Relaxed structures: Pm-3m KMgH3(100) on I-4 Cu2ZnSnS4(100)

4 cells of KMgH3(100) on 1 of Cu2ZnSnS4(100), with [011] along [010]; the film is strained by −4.0% and −4.2% in the plane and +2.1% along its normal. The learned potential PET-MAD placed the film on the substrate, for up to three pairs of terminations. DFT then relaxed up to 6 Å on each side of the interface, with the rest of the substrate held and the rest of the film rigid, and the same atoms of each slab alone.

The interface (18 Cu, 60 H, 20 K, 20 Mg, 36 S, 9 Sn and 9 Zn atoms), relaxed in r2SCAN+rVV10:
172
Lattice="5.3958 0 0 0 10.7689 0 0 0 60.48" pbc="T T F"
S 1.843 4.797 7.599
S 3.369 6.274 7.703
Sn 2.123 8.341 8.814
Zn 5.387 5.524 8.989
Cu 2.264 3.329 9.189
Cu 0.347 10.395 9.579
S 1.499 1.409 10.122
S 4.068 4.079 10.275
S 4.008 9.297 10.287
S 1.252 6.74 10.498
Cu 2.706 5.37 11.592
Zn 2.773 10.751 11.585
Sn 0.036 2.68 11.677
Cu 5.345 8.118 11.74
S 4.066 6.667 12.944
S 1.294 9.521 12.955
S 4.011 1.289 13.07
S 1.458 4.083 13.053
Cu 0 0 14.35
Cu 2.698 2.692 14.35
Zn 0 5.385 14.35
Sn 2.698 8.077 14.35
S 1.393 1.3 15.62
S 3.968 4.085 15.655
S 4.125 9.469 15.743
S 1.305 6.684 15.777
Zn 2.698 0 17.048
Sn 0 2.692 17.048
Cu 2.698 5.385 17.048
Cu 0 8.077 17.048
S 4.091 6.684 18.318
S 1.428 4.085 18.44
S 1.27 9.469 18.353
S 4.003 1.3 18.475
Cu 0 0 19.746
Cu 2.698 2.692 19.746
Zn 0 5.385 19.746
Sn 2.698 8.077 19.746
S 1.393 1.3 21.016
S 3.968 4.085 21.051
S 4.125 9.469 21.138
S 1.305 6.684 21.173
Zn 2.698 0 22.443
Sn 0 2.692 22.443
Cu 2.698 5.385 22.443
Cu 0 8.077 22.443
S 4.091 6.684 23.714
S 1.27 9.469 23.748
S 1.428 4.085 23.836
S 4.003 1.3 23.871
Cu 0 0 25.141
Cu 2.698 2.692 25.141
Zn 0 5.385 25.141
Sn 2.698 8.077 25.141
S 1.387 1.312 26.396
S 3.994 4.027 26.429
S 4.064 9.523 26.546
S 1.304 6.688 26.553
Cu 2.648 5.286 27.768
Cu 0.054 8.156 27.785
Sn 5.382 2.632 27.867
Zn 2.545 10.75 27.891
S 4.092 6.649 28.857
S 3.988 1.222 29.349
S 1.418 4.082 29.251
S 1.161 9.508 29.256
Cu 3.227 3.15 30.123
Zn 0.214 5.816 30.316
Sn 3.185 8.368 30.354
Cu 4.82 10.327 30.739
S 4.185 4.401 31.726
H 3.341 5.492 31.785
S 1.579 6.965 31.767
H 4.724 10.547 32.345
K 1.859 10.209 32.574
K 1.501 4.04 32.731
Mg 1.672 7.15 34.4
H 3.056 8.572 34.403
H 0.413 8.577 34.535
Mg 4.464 9.906 34.502
H 3.062 0.482 34.644
H 0.33 5.73 34.567
H 2.957 5.737 34.588
H 0.452 0.428 34.71
H 0.302 3.054 34.709
H 2.951 3.108 34.672
Mg 4.326 4.45 34.669
Mg 1.697 1.755 34.971
H 1.692 7.165 36.611
K 4.385 7.185 36.551
K 1.713 9.769 36.638
H 4.398 9.85 36.627
K 4.392 1.753 36.707
K 1.663 4.543 36.678
H 4.359 4.46 36.668
H 1.704 1.775 36.794
H 0.34 0.428 38.71
H 3.038 0.428 38.71
Mg 1.689 1.774 38.71
H 0.34 3.12 38.71
H 3.038 3.12 38.71
Mg 4.387 4.466 38.71
H 0.34 5.812 38.71
H 3.038 5.812 38.71
Mg 1.689 7.158 38.71
H 0.34 8.504 38.71
H 3.038 8.504 38.71
Mg 4.387 9.85 38.71
H 1.689 1.774 40.738
K 4.387 1.774 40.738
K 1.689 4.466 40.738
H 4.387 4.466 40.738
H 1.689 7.158 40.738
K 4.387 7.158 40.738
K 1.689 9.85 40.738
H 4.387 9.85 40.738
H 0.34 0.428 42.765
H 3.038 0.428 42.765
Mg 1.689 1.774 42.765
H 0.34 3.12 42.765
H 3.038 3.12 42.765
Mg 4.387 4.466 42.765
H 0.34 5.812 42.765
H 3.038 5.812 42.765
Mg 1.689 7.158 42.765
H 0.34 8.504 42.765
H 3.038 8.504 42.765
Mg 4.387 9.85 42.765
H 1.689 1.774 44.792
K 4.387 1.774 44.792
K 1.689 4.466 44.792
H 4.387 4.466 44.792
H 1.689 7.158 44.792
K 4.387 7.158 44.792
K 1.689 9.85 44.792
H 4.387 9.85 44.792
H 0.34 0.428 46.82
H 3.038 0.428 46.82
Mg 1.689 1.774 46.82
H 0.34 3.12 46.82
H 3.038 3.12 46.82
Mg 4.387 4.466 46.82
H 0.34 5.812 46.82
H 3.038 5.812 46.82
Mg 1.689 7.158 46.82
H 0.34 8.504 46.82
H 3.038 8.504 46.82
Mg 4.387 9.85 46.82
H 4.385 4.466 48.779
H 4.385 9.851 48.779
H 1.686 1.774 48.851
K 4.386 1.774 48.85
K 1.685 4.466 48.877
H 1.686 7.158 48.851
K 4.386 7.159 48.85
K 1.685 9.85 48.877
Mg 4.385 4.463 50.663
Mg 4.385 9.848 50.663
H 0.276 0.432 50.876
H 3.095 0.428 50.883
H 0.278 3.113 50.883
H 3.093 3.111 50.877
H 0.276 5.817 50.876
H 3.095 5.813 50.883
H 0.278 8.497 50.883
H 3.093 8.496 50.877
Mg 1.687 1.769 51.06
Mg 1.687 7.153 51.06
K 4.383 1.773 52.939
K 4.383 7.157 52.939
H 1.681 1.767 52.964
H 1.681 7.151 52.964

The strained slab of Pm-3m KMgH3(100) alone (60 H, 20 K and 20 Mg atoms), relaxed in r2SCAN+rVV10:
100
Lattice="5.3958 0 0 0 10.7689 0 0 0 33.6" pbc="T T F"
K 1.686 4.461 6.616
H 4.383 4.454 6.574
K 1.686 9.847 6.613
H 4.383 9.842 6.573
Mg 4.384 4.462 8.495
Mg 4.384 9.845 8.493
H 0.396 0.42 8.647
H 2.975 0.419 8.646
H 0.396 3.118 8.648
H 2.976 3.119 8.649
H 2.975 5.804 8.648
H 0.397 8.503 8.647
H 2.976 8.503 8.649
H 0.397 5.804 8.65
Mg 1.686 1.769 8.9
Mg 1.687 7.153 8.9
K 4.384 1.77 10.683
K 1.686 4.462 10.712
H 4.384 4.463 10.689
K 4.386 7.157 10.685
K 1.687 9.846 10.712
H 4.384 9.847 10.689
H 1.686 1.769 10.778
H 1.687 7.155 10.778
H 0.338 0.424 12.748
H 3.036 0.424 12.748
Mg 1.687 1.77 12.748
H 0.338 3.117 12.748
H 3.036 3.117 12.748
Mg 4.385 4.463 12.748
H 0.338 5.809 12.748
H 3.036 5.809 12.748
Mg 1.687 7.155 12.748
H 0.338 8.501 12.748
H 3.036 8.501 12.748
Mg 4.385 9.847 12.748
H 1.687 1.77 14.775
K 4.385 1.77 14.775
K 1.687 4.463 14.775
H 4.385 4.463 14.775
H 1.687 7.155 14.775
K 4.385 7.155 14.775
K 1.687 9.847 14.775
H 4.385 9.847 14.775
H 0.338 0.424 16.803
H 3.036 0.424 16.803
Mg 1.687 1.77 16.803
H 0.338 3.117 16.803
H 3.036 3.117 16.803
Mg 4.385 4.463 16.803
H 0.338 5.809 16.803
H 3.036 5.809 16.803
Mg 1.687 7.155 16.803
H 0.338 8.501 16.803
H 3.036 8.501 16.803
Mg 4.385 9.847 16.803
H 1.687 1.77 18.83
K 4.385 1.77 18.83
K 1.687 4.463 18.83
H 4.385 4.463 18.83
H 1.687 7.155 18.83
K 4.385 7.155 18.83
K 1.687 9.847 18.83
H 4.385 9.847 18.83
H 0.338 0.424 20.857
H 3.036 0.424 20.857
Mg 1.687 1.77 20.857
H 0.338 3.117 20.857
H 3.036 3.117 20.857
Mg 4.385 4.463 20.857
H 0.338 5.809 20.857
H 3.036 5.809 20.857
Mg 1.687 7.155 20.857
H 0.338 8.501 20.857
H 3.036 8.501 20.857
Mg 4.385 9.847 20.857
H 4.383 4.463 22.817
H 4.383 9.847 22.817
H 1.684 1.77 22.889
K 4.384 1.771 22.888
K 1.683 4.463 22.915
H 1.684 7.155 22.889
K 4.384 7.155 22.888
K 1.683 9.847 22.915
Mg 4.383 4.46 24.701
Mg 4.383 9.844 24.701
H 0.274 0.429 24.914
H 3.093 0.425 24.921
H 0.277 3.11 24.921
H 3.092 3.108 24.914
H 0.274 5.814 24.914
H 3.093 5.809 24.921
H 0.277 8.494 24.921
H 3.092 8.492 24.914
Mg 1.685 1.766 25.098
Mg 1.685 7.15 25.098
H 1.68 1.764 27.002
K 4.382 1.769 26.977
H 1.68 7.148 27.002
K 4.382 7.154 26.977

The interface (18 Cu, 60 H, 20 K, 20 Mg, 36 S, 9 Sn and 9 Zn atoms), relaxed in r2SCAN+rVV10:
172
Lattice="5.3958 0 0 0 10.7689 0 0 0 60.48" pbc="T T F"
S 1.429 9.623 7.34
S 3.938 6.584 7.404
Sn 2.661 8.156 8.653
Cu 0.255 10.191 9.046
Zn 5.148 5.97 9.104
Cu 2.686 2.675 9.871
S 1.24 1.166 10.197
S 4.138 4.163 10.249
S 1.423 6.748 10.347
S 4.058 9.38 10.328
Cu 2.729 5.372 11.624
Cu 0.019 8.05 11.608
Zn 2.709 10.719 11.622
Sn 0.029 2.676 11.713
S 4.102 6.687 12.924
S 1.262 9.462 12.962
S 3.975 1.28 13.087
S 1.463 4.11 13.058
Cu 0 0 14.35
Cu 2.698 2.692 14.35
Zn 0 5.385 14.35
Sn 2.698 8.077 14.35
S 1.393 1.3 15.621
S 3.968 4.085 15.655
S 4.125 9.469 15.743
S 1.305 6.684 15.778
Zn 2.698 0 17.048
Sn 0 2.692 17.048
Cu 2.698 5.385 17.048
Cu 0 8.077 17.048
S 4.091 6.684 18.319
S 1.428 4.085 18.441
S 1.27 9.469 18.353
S 4.003 1.3 18.476
Cu 0 0 19.746
Cu 2.698 2.692 19.746
Zn 0 5.385 19.746
Sn 2.698 8.077 19.746
S 1.393 1.3 21.017
S 3.968 4.085 21.051
S 4.125 9.469 21.139
S 1.305 6.684 21.174
Zn 2.698 0 22.444
Sn 0 2.692 22.444
Cu 2.698 5.385 22.444
Cu 0 8.077 22.444
S 4.091 6.684 23.714
S 1.27 9.469 23.749
S 1.428 4.085 23.837
S 4.003 1.3 23.872
Cu 0 0 25.142
Cu 2.698 2.692 25.142
Zn 0 5.385 25.142
Sn 2.698 8.077 25.142
S 1.375 1.329 26.349
S 3.931 4.117 26.443
S 4.133 9.429 26.55
S 1.333 6.659 26.58
Zn 2.573 10.701 27.749
Sn 0.014 2.748 27.787
Cu 0.02 7.991 27.893
Cu 2.669 5.336 27.951
S 4.053 1.206 29.11
S 4.133 6.6 29.199
S 1.26 9.453 29.153
Cu 2.66 2.756 29.449
S 1.19 4.256 29.351
Sn 3.206 8.492 30.497
Cu 5.096 10.408 30.467
Zn 5.338 5.915 31.059
S 1.621 7.221 32.008
H 4.894 4.868 32.217
S 4.608 0.57 32.459
K 2.329 4.274 32.519
H 5.225 1.735 32.752
K 1.923 10.216 32.957
H 0.801 3.357 34.625
H 3.462 3.314 34.739
H 3.384 5.975 34.729
Mg 2.022 7.369 34.659
H 3.359 8.805 34.684
Mg 4.804 4.722 34.844
H 0.702 8.829 34.83
H 0.733 6.013 34.891
Mg 4.724 10.184 34.908
H 0.761 0.711 35.073
Mg 2.085 2.034 35.147
H 3.323 0.668 35.151
K 4.755 7.422 36.801
H 4.772 4.68 36.853
K 2.079 4.802 36.888
H 2.076 7.411 36.851
K 2.04 10.036 36.918
H 4.74 10.079 36.924
K 4.76 2.026 36.954
H 2.049 2.15 36.998
H 0.711 0.688 38.943
H 3.409 0.688 38.943
Mg 2.06 2.034 38.943
H 0.711 3.38 38.943
H 3.409 3.38 38.943
Mg 4.758 4.726 38.943
H 0.711 6.072 38.943
H 3.409 6.072 38.943
Mg 2.06 7.419 38.943
H 0.711 8.765 38.943
H 3.409 8.765 38.943
Mg 4.758 10.111 38.943
H 2.06 2.034 40.97
K 4.758 2.034 40.97
K 2.06 4.726 40.97
H 4.758 4.726 40.97
H 2.06 7.419 40.97
K 4.758 7.419 40.97
K 2.06 10.111 40.97
H 4.758 10.111 40.97
H 0.711 0.688 42.997
H 3.409 0.688 42.997
Mg 2.06 2.034 42.997
H 0.711 3.38 42.997
H 3.409 3.38 42.997
Mg 4.758 4.726 42.997
H 0.711 6.072 42.997
H 3.409 6.072 42.997
Mg 2.06 7.419 42.997
H 0.711 8.765 42.997
H 3.409 8.765 42.997
Mg 4.758 10.111 42.997
H 2.06 2.034 45.025
K 4.758 2.034 45.025
K 2.06 4.726 45.025
H 4.758 4.726 45.025
H 2.06 7.419 45.025
K 4.758 7.419 45.025
K 2.06 10.111 45.025
H 4.758 10.111 45.025
H 0.711 0.688 47.052
H 3.409 0.688 47.052
Mg 2.06 2.034 47.052
H 0.711 3.38 47.052
H 3.409 3.38 47.052
Mg 4.758 4.726 47.052
H 0.711 6.072 47.052
H 3.409 6.072 47.052
Mg 2.06 7.419 47.052
H 0.711 8.765 47.052
H 3.409 8.765 47.052
Mg 4.758 10.111 47.052
H 4.756 4.727 49.011
H 4.756 10.111 49.011
H 2.057 2.034 49.084
K 4.757 2.034 49.083
K 2.056 4.726 49.11
H 2.057 7.418 49.084
K 4.757 7.419 49.083
K 2.056 10.111 49.11
Mg 4.756 4.723 50.896
Mg 4.756 10.108 50.896
H 0.647 0.693 51.108
H 3.466 0.689 51.115
H 0.65 3.373 51.115
H 3.464 3.372 51.109
H 0.647 6.077 51.108
H 3.466 6.073 51.115
H 0.65 8.758 51.115
H 3.464 8.756 51.109
Mg 2.058 2.029 51.292
Mg 2.058 7.414 51.292
H 2.053 2.027 53.196
K 4.755 2.033 53.171
H 2.053 7.412 53.196
K 4.755 7.418 53.171
